Relaxed structures from a DFT study of N in place of O at the 180° domain wall on (100) in polar orthorhombic (Pca21) ZrO2

They can include metastable forms and reference structures, such as a clean host or a free molecule. Learned potentials proposed many of the starting structures, and made any amorphous part.

The defect with the wall at one place (NO127Zr64, charge -1), relaxed in r2SCAN+rVV10:
192
Lattice="5.0826 5.0604 0 -5.0826 5.0604 0 -0.0706 -0.079 42.0612" pbc="T T T"
Zr 0.09 4.956 0.162
Zr 0.09 10.016 0.162
O -2.785 5.817 0.613
O 2.295 5.816 0.613
O -1.247 3.428 1.27
O -1.248 8.489 1.27
O 1.293 3.618 1.373
O 1.293 8.68 1.373
O -0.457 0.779 1.964
O -0.456 5.839 1.965
Zr -2.43 4.92 2.459
Zr 2.652 4.92 2.459
Zr 0.066 2.575 2.789
Zr 0.066 7.636 2.788
O -3.098 6.668 3.264
O 1.985 6.669 3.263
O -1.181 3.959 3.873
O 3.902 3.959 3.873
O -3.727 3.937 4.013
O 1.356 3.937 4.013
O -0.595 1.586 4.557
O -0.595 6.646 4.557
Zr -2.461 2.57 5.086
Zr -2.461 7.631 5.086
Zr 0.081 4.92 5.42
Zr 0.081 9.981 5.42
O -3.143 5.91 5.923
O 1.94 5.91 5.923
O -1.186 3.542 6.481
O -1.186 8.602 6.481
O 1.356 3.551 6.651
O 1.356 8.611 6.65
O -0.608 0.85 7.183
O -0.608 5.911 7.183
Zr -2.461 4.92 7.725
Zr 2.621 4.92 7.725
Zr 0.078 2.566 8.054
Zr 0.077 7.626 8.054
O -3.153 6.635 8.563
O 1.93 6.635 8.563
O -1.187 3.943 9.107
O 3.896 3.943 9.107
O -3.728 3.936 9.284
O 1.355 3.936 9.284
O -0.614 1.573 9.812
O -0.614 6.634 9.812
Zr -2.464 2.566 10.364
Zr -2.464 7.626 10.364
Zr 0.078 4.922 10.691
Zr 0.078 9.982 10.691
O -3.155 5.912 11.197
O 1.927 5.912 11.197
O -1.186 3.544 11.737
O -1.186 8.604 11.737
O 1.354 3.55 11.917
O 1.354 8.61 11.917
O -0.615 0.853 12.442
O -0.615 5.914 12.443
Zr -2.465 4.918 13.002
Zr 2.619 4.918 13.002
Zr 0.079 2.562 13.328
Zr 0.079 7.623 13.33
O -3.154 6.634 13.828
O 1.929 6.633 13.829
O -1.186 3.94 14.37
O 3.897 3.941 14.371
O -3.728 3.934 14.55
O 1.355 3.933 14.548
O -0.612 1.57 15.075
O -0.613 6.629 15.076
Zr -2.463 2.564 15.64
Zr -2.463 7.625 15.638
Zr -5.002 4.924 15.972
Zr 0.081 4.919 15.966
O -3.147 5.905 16.458
O 1.934 5.904 16.458
O -1.182 3.539 17.006
O -1.185 8.601 17.006
O 1.355 3.543 17.177
O 1.358 8.606 17.177
O -0.602 0.851 17.718
O -0.604 5.907 17.71
Zr -2.458 4.91 18.274
Zr 2.617 4.91 18.279
Zr 0.089 2.568 18.615
Zr 0.083 7.619 18.6
O -3.131 6.635 19.088
O 1.946 6.643 19.08
O -1.19 3.934 19.647
O 3.903 3.941 19.639
O -3.732 3.943 19.799
O 1.367 3.93 19.803
O -0.583 6.649 20.35
O -0.576 1.574 20.37
Zr -2.46 2.569 20.892
Zr -2.451 7.629 20.898
Zr -4.991 4.911 21.238
Zr 0.08 4.94 21.299
O -3.112 5.872 21.697
O 2.037 5.851 21.686
O -1.2 3.495 22.284
O -1.2 8.637 22.282
O 1.35 3.49 22.415
O 1.351 8.566 22.4
O -0.473 0.786 23.087
N -0.46 5.824 23.112
Zr 2.601 4.929 23.506
Zr -2.419 4.962 23.501
Zr 0.096 2.579 23.838
Zr 0.119 7.607 23.816
O 2.302 6.782 24.249
O -2.876 6.797 24.251
O -1.28 3.813 25.011
O 3.792 3.819 24.993
O 1.261 4.149 25.003
O -3.799 4.175 25.027
O 0.224 1.725 25.756
O 0.302 6.812 25.784
Zr -2.678 2.595 26.124
Zr 2.392 2.598 26.119
Zr -0.096 4.952 26.43
Zr -0.093 9.977 26.434
O -2.077 5.875 26.898
O 2.983 5.857 26.915
O 1.173 3.527 27.561
O 1.182 8.584 27.587
O -1.367 3.577 27.693
O -1.367 8.626 27.69
O 0.541 0.823 28.267
O 0.524 5.873 28.284
Zr -2.65 4.927 28.733
Zr 2.429 4.927 28.731
Zr -0.102 2.578 29.061
Zr -0.099 7.639 29.067
O -1.982 6.657 29.597
O 3.103 6.655 29.597
O 1.167 3.947 30.167
O -3.913 3.954 30.174
O -1.376 3.95 30.329
O 3.707 3.95 30.328
O 0.572 1.592 30.881
O 0.576 6.654 30.884
Zr -2.643 2.573 31.369
Zr 2.438 2.572 31.367
Zr -0.097 4.924 31.699
Zr -0.097 9.985 31.7
O -1.959 5.916 32.248
O 3.124 5.916 32.249
O 1.168 3.554 32.79
O 1.168 8.613 32.793
O -1.374 3.549 32.959
O -1.375 8.609 32.959
O 0.585 0.853 33.511
O 0.584 5.912 33.511
Zr -2.639 4.927 34.006
Zr 2.443 4.927 34.005
Zr -0.099 2.574 34.336
Zr -0.099 7.634 34.336
O -1.956 6.644 34.884
O 3.127 6.644 34.884
O -3.915 3.943 35.421
O 1.168 3.942 35.42
O -1.374 3.953 35.586
O 3.708 3.953 35.586
O 0.581 1.586 36.149
O 0.581 6.646 36.149
Zr -2.641 2.573 36.641
Zr 2.442 2.573 36.64
Zr -0.098 4.922 36.975
Zr -0.098 9.982 36.975
O -1.965 5.907 37.512
O 3.117 5.907 37.512
O 1.168 3.556 38.056
O 1.168 8.617 38.056
O -1.379 3.533 38.194
O -1.379 8.594 38.194
O 0.539 0.824 38.807
O 0.539 5.885 38.807
Zr -2.625 4.918 39.272
Zr 2.458 4.919 39.272
Zr -0.127 2.574 39.602
Zr -0.128 7.634 39.602
O -2.101 6.714 40.105
O 2.983 6.713 40.105
O -3.853 3.875 40.696
O 1.23 3.876 40.696
O -1.312 4.064 40.798
O 3.77 4.064 40.798
O 0.233 1.678 41.456
O 0.23 6.738 41.457
Zr -2.649 2.539 41.899
Zr 2.433 2.539 41.898

The defect with the wall at one place (NO127Zr64, charge -1), relaxed in r2SCAN+rVV10:
192
Lattice="5.0826 5.0604 0 -5.0826 5.0604 0 -0.0706 -0.079 42.0612" pbc="T T T"
Zr 0.088 4.954 0.162
Zr 0.088 10.015 0.162
O -2.787 5.816 0.613
O 2.295 5.816 0.613
O -1.249 3.428 1.27
O -1.249 8.489 1.27
O 1.292 3.618 1.374
O 1.292 8.679 1.373
O -0.457 0.779 1.965
O -0.457 5.839 1.965
Zr -2.431 4.92 2.459
Zr 2.652 4.92 2.459
Zr 0.066 2.575 2.789
Zr 0.065 7.636 2.789
O -3.098 6.669 3.264
O 1.985 6.669 3.264
O -1.181 3.96 3.873
O 3.902 3.96 3.873
O -3.727 3.938 4.013
O 1.356 3.938 4.013
O -0.595 1.587 4.558
O -0.595 6.647 4.558
Zr -2.461 2.571 5.086
Zr -2.461 7.632 5.086
Zr 0.081 4.921 5.42
Zr 0.082 9.982 5.42
O -3.142 5.911 5.923
O 1.94 5.911 5.923
O -1.185 3.543 6.481
O -1.185 8.603 6.481
O 1.357 3.553 6.651
O 1.357 8.613 6.651
O -0.607 0.852 7.184
O -0.607 5.912 7.184
Zr -2.46 4.922 7.726
Zr 2.623 4.922 7.726
Zr 0.079 2.568 8.054
Zr 0.079 7.628 8.054
O -3.151 6.637 8.563
O 1.932 6.637 8.563
O -1.184 3.946 9.107
O 3.898 3.946 9.107
O -3.726 3.939 9.284
O 1.357 3.938 9.284
O -0.612 1.576 9.812
O -0.612 6.636 9.812
Zr -2.462 2.569 10.364
Zr -2.462 7.629 10.364
Zr 0.08 4.925 10.691
Zr 0.08 9.985 10.691
O -3.153 5.915 11.198
O 1.93 5.915 11.197
O -1.183 3.547 11.737
O -1.183 8.608 11.737
O 1.358 3.554 11.918
O 1.358 8.614 11.918
O -0.613 0.857 12.442
O -0.613 5.918 12.442
Zr -2.461 4.921 13.002
Zr 2.622 4.922 13.002
Zr 0.082 2.566 13.328
Zr 0.082 7.627 13.33
O -3.152 6.636 13.829
O 1.931 6.637 13.83
O -1.181 3.944 14.37
O 3.901 3.945 14.37
O 1.36 3.936 14.55
O -3.724 3.938 14.551
O -0.611 1.573 15.073
O -0.612 6.633 15.073
Zr -2.459 2.569 15.641
Zr -2.459 7.63 15.639
Zr -4.998 4.929 15.97
Zr 0.085 4.924 15.965
O -3.148 5.914 16.461
O 1.933 5.912 16.461
O -1.177 3.543 17.006
O -1.18 8.607 17.003
O 1.361 3.551 17.182
O 1.364 8.614 17.18
O -0.605 0.86 17.711
O -0.609 5.915 17.701
Zr -2.454 4.917 18.275
Zr 2.622 4.916 18.281
Zr 0.092 2.572 18.614
Zr 0.085 7.624 18.597
O -3.143 6.63 19.096
O 1.938 6.64 19.088
O -1.184 3.942 19.648
O 3.91 3.947 19.633
O -3.727 3.944 19.809
O 1.376 3.926 19.815
O -0.602 6.64 20.322
O -0.6 1.57 20.35
Zr -2.459 2.573 20.895
Zr -2.443 7.628 20.903
Zr -4.994 4.925 21.237
Zr 0.08 4.947 21.296
O -3.163 5.913 21.726
O 2.002 5.884 21.714
O -1.181 3.483 22.287
O -1.185 8.639 22.27
O 1.366 8.597 22.426
O 1.371 3.519 22.455
O -0.567 0.834 23.044
N -0.569 5.888 23.031
Zr 2.617 4.924 23.521
Zr -2.406 4.957 23.503
Zr 0.099 7.609 23.827
Zr 0.085 2.576 23.862
O -3.124 6.672 24.384
O 2.028 6.688 24.354
O 3.877 3.925 24.933
O -1.194 3.911 24.962
O -3.723 3.98 25.087
O 1.34 3.984 25.063
O -0.485 1.624 25.74
O -0.46 6.723 25.774
Zr -2.473 2.567 26.139
Zr -2.459 7.626 26.134
Zr -4.969 4.894 26.447
Zr 0.095 4.916 26.458
O -2.783 5.772 26.901
O 2.244 5.768 26.893
O 1.259 3.336 27.629
O -1.284 3.653 27.642
O 1.26 8.398 27.647
O -1.285 8.736 27.639
O 0.268 0.705 28.376
O 0.236 5.758 28.394
Zr -2.675 4.903 28.759
Zr 2.394 4.903 28.753
Zr -0.096 2.553 29.074
Zr -0.103 7.621 29.08
O 2.995 6.685 29.544
O -2.094 6.694 29.55
O -3.909 3.972 30.206
O 1.173 3.969 30.201
O -1.37 3.922 30.327
O 3.712 3.925 30.327
O 0.528 1.614 30.909
O 0.531 6.675 30.908
Zr -2.655 2.569 31.372
Zr 2.426 2.571 31.374
Zr -0.106 4.916 31.703
Zr -0.105 9.976 31.704
O -1.984 5.899 32.23
O 3.097 5.899 32.23
O 1.162 3.545 32.803
O 1.163 8.604 32.805
O -1.38 3.544 32.96
O -1.38 8.605 32.961
O 0.569 0.842 33.518
O 0.567 5.902 33.517
Zr -2.647 4.922 34.007
Zr 2.435 4.922 34.007
Zr -0.104 2.571 34.339
Zr -0.103 7.631 34.339
O -1.968 6.643 34.879
O 3.115 6.643 34.878
O -3.919 3.942 35.426
O 1.164 3.941 35.425
O -1.379 3.949 35.586
O 3.704 3.95 35.587
O 0.572 1.585 36.152
O 0.573 6.645 36.151
Zr -2.645 2.57 36.641
Zr 2.437 2.57 36.641
Zr -0.102 4.918 36.977
Zr -0.102 9.979 36.977
O -1.971 5.904 37.511
O 3.112 5.903 37.511
O 1.165 3.553 38.059
O 1.165 8.613 38.059
O -1.382 3.53 38.195
O -1.382 8.591 38.195
O 0.534 0.821 38.808
O 0.534 5.881 38.808
Zr -2.628 4.916 39.272
Zr 2.454 4.916 39.272
Zr -0.13 2.571 39.603
Zr -0.13 7.632 39.603
O -2.104 6.712 40.105
O 2.979 6.712 40.105
O -3.855 3.874 40.697
O 1.228 3.874 40.697
O -1.314 4.063 40.798
O 3.768 4.062 40.798
O 0.228 1.677 41.458
O 0.228 6.737 41.458
Zr -2.651 2.538 41.899
Zr 2.432 2.538 41.899

The defect with the wall at one place (NO127Zr64, charge -1), relaxed in r2SCAN+rVV10:
192
Lattice="5.0826 5.0604 0 -5.0826 5.0604 0 -0.0706 -0.079 42.0612" pbc="T T T"
Zr 0.087 4.955 0.163
Zr 0.087 10.016 0.163
O -2.789 5.817 0.613
O 2.294 5.817 0.613
O -1.249 3.429 1.27
O -1.249 8.49 1.27
O 1.291 3.619 1.374
O 1.292 8.679 1.374
O -0.459 0.779 1.966
O -0.459 5.839 1.966
Zr -2.431 4.92 2.46
Zr 2.651 4.92 2.46
Zr 0.066 2.575 2.789
Zr 0.065 7.636 2.789
O -3.099 6.668 3.264
O 1.984 6.669 3.264
O -1.181 3.959 3.873
O 3.902 3.959 3.873
O -3.727 3.937 4.014
O 1.356 3.937 4.014
O -0.595 1.586 4.557
O -0.595 6.646 4.557
Zr -2.46 2.57 5.086
Zr -2.46 7.631 5.086
Zr 0.082 4.921 5.42
Zr 0.082 9.981 5.42
O -3.142 5.91 5.923
O 1.941 5.91 5.923
O -1.184 3.542 6.48
O -1.184 8.602 6.48
O 1.357 3.552 6.651
O 1.357 8.612 6.651
O -0.607 0.851 7.183
O -0.607 5.911 7.183
Zr -2.459 4.92 7.725
Zr 2.624 4.92 7.725
Zr 0.08 2.566 8.054
Zr 0.08 7.626 8.053
O -3.15 6.635 8.563
O 1.933 6.635 8.563
O -1.183 3.943 9.106
O 3.9 3.943 9.106
O -3.724 3.936 9.284
O 1.359 3.936 9.284
O -0.611 1.572 9.811
O -0.611 6.633 9.811
Zr -2.46 2.566 10.363
Zr -2.46 7.626 10.363
Zr 0.082 4.922 10.691
Zr 0.082 9.982 10.69
O -3.151 5.912 11.197
O 1.932 5.912 11.197
O -1.181 3.543 11.736
O -1.181 8.604 11.736
O 1.36 3.551 11.918
O 1.36 8.611 11.917
O -0.611 0.854 12.44
O -0.611 5.915 12.441
Zr -2.458 4.918 13.002
Zr 2.625 4.918 13.001
Zr 0.085 2.562 13.327
Zr 0.085 7.623 13.329
O -3.15 6.632 13.828
O 1.933 6.632 13.829
O -1.178 3.94 14.369
O 3.905 3.941 14.368
O -3.72 3.933 14.551
O 1.364 3.931 14.55
O -0.609 1.568 15.071
O -0.61 6.627 15.07
Zr -2.455 2.563 15.64
Zr -2.455 7.624 15.638
Zr -4.995 4.925 15.969
Zr 0.088 4.919 15.965
O -3.146 5.91 16.461
O 1.935 5.908 16.461
O -1.172 3.538 17.005
O -1.175 8.601 17
O 1.366 3.547 17.184
O 1.369 8.611 17.181
O -0.604 0.856 17.708
O -0.609 5.912 17.697
Zr -2.449 4.913 18.275
Zr 2.627 4.911 18.281
Zr 0.095 2.566 18.614
Zr 0.089 7.619 18.595
O -3.146 6.62 19.098
O 1.936 6.63 19.091
O -1.179 3.936 19.647
O 3.916 3.94 19.63
O -3.721 3.935 19.814
O 1.383 3.915 19.82
O -0.608 1.56 20.343
O -0.607 6.629 20.312
Zr -2.456 2.565 20.898
Zr -2.436 7.618 20.906
Zr -4.994 4.92 21.233
Zr 0.082 4.94 21.291
O -3.177 5.915 21.731
O 1.992 5.886 21.723
O -1.175 3.477 22.285
O -1.18 8.636 22.265
O 1.371 8.595 22.44
O 1.376 3.519 22.469
O -0.584 0.838 23.025
N -0.594 5.902 23.001
Zr 2.623 4.919 23.524
Zr -2.403 4.955 23.503
Zr 0.096 7.597 23.829
Zr 0.084 2.563 23.862
O -3.157 6.636 24.41
O 1.989 6.651 24.387
O 3.891 3.931 24.926
O -1.18 3.921 24.952
O -3.711 3.948 25.125
O 1.357 3.953 25.096
O -0.579 1.582 25.691
O -0.575 6.66 25.721
Zr -2.454 7.627 26.146
Zr -2.46 2.574 26.151
Zr -4.984 4.901 26.467
Zr 0.087 4.914 26.48
O -3.096 5.881 27.018
O 1.976 5.877 27.009
O -1.198 3.568 27.587
O -1.197 8.632 27.581
O 1.344 3.509 27.698
O 1.344 8.573 27.712
O -0.48 0.795 28.375
O -0.479 5.851 28.386
Zr -2.469 4.933 28.777
Zr 2.616 4.934 28.768
Zr 0.103 2.583 29.094
Zr 0.1 7.646 29.097
O -2.816 6.787 29.535
O 2.267 6.785 29.534
O -1.285 3.829 30.275
O 3.797 3.832 30.273
O -3.826 4.158 30.273
O 1.258 4.158 30.268
O 0.245 1.731 31.019
O 0.245 6.793 31.021
Zr -2.681 2.592 31.396
Zr 2.401 2.594 31.396
Zr -0.101 4.935 31.716
Zr -0.102 9.996 31.718
O -2.094 5.864 32.18
O 2.988 5.864 32.181
O 1.171 3.522 32.837
O 1.172 8.582 32.839
O -1.371 3.569 32.958
O -1.372 8.63 32.959
O 0.525 0.818 33.544
O 0.524 5.877 33.545
Zr -2.656 4.922 34.011
Zr 2.426 4.923 34.012
Zr -0.109 2.577 34.343
Zr -0.109 7.637 34.343
O -1.991 6.658 34.861
O 3.092 6.658 34.861
O -3.922 3.949 35.439
O 1.161 3.949 35.438
O -1.382 3.952 35.587
O 3.701 3.952 35.587
O 0.558 1.594 36.159
O 0.559 6.654 36.159
Zr -2.651 2.574 36.642
Zr 2.431 2.573 36.642
Zr -0.105 4.92 36.979
Zr -0.105 9.981 36.979
O -1.98 5.903 37.506
O 3.102 5.903 37.506
O 1.163 3.553 38.064
O 1.163 8.613 38.064
O -1.384 3.532 38.195
O -1.384 8.593 38.195
O 0.528 0.82 38.812
O 0.528 5.88 38.812
Zr -2.631 4.917 39.273
Zr 2.452 4.917 39.273
Zr -0.132 2.573 39.604
Zr -0.133 7.634 39.604
O -2.108 6.713 40.104
O 2.975 6.713 40.104
O -3.856 3.876 40.699
O 1.227 3.876 40.699
O -1.316 4.064 40.799
O 3.767 4.064 40.799
O 0.224 1.679 41.459
O 0.224 6.739 41.459
Zr -2.651 2.539 41.9
Zr 2.431 2.539 41.9
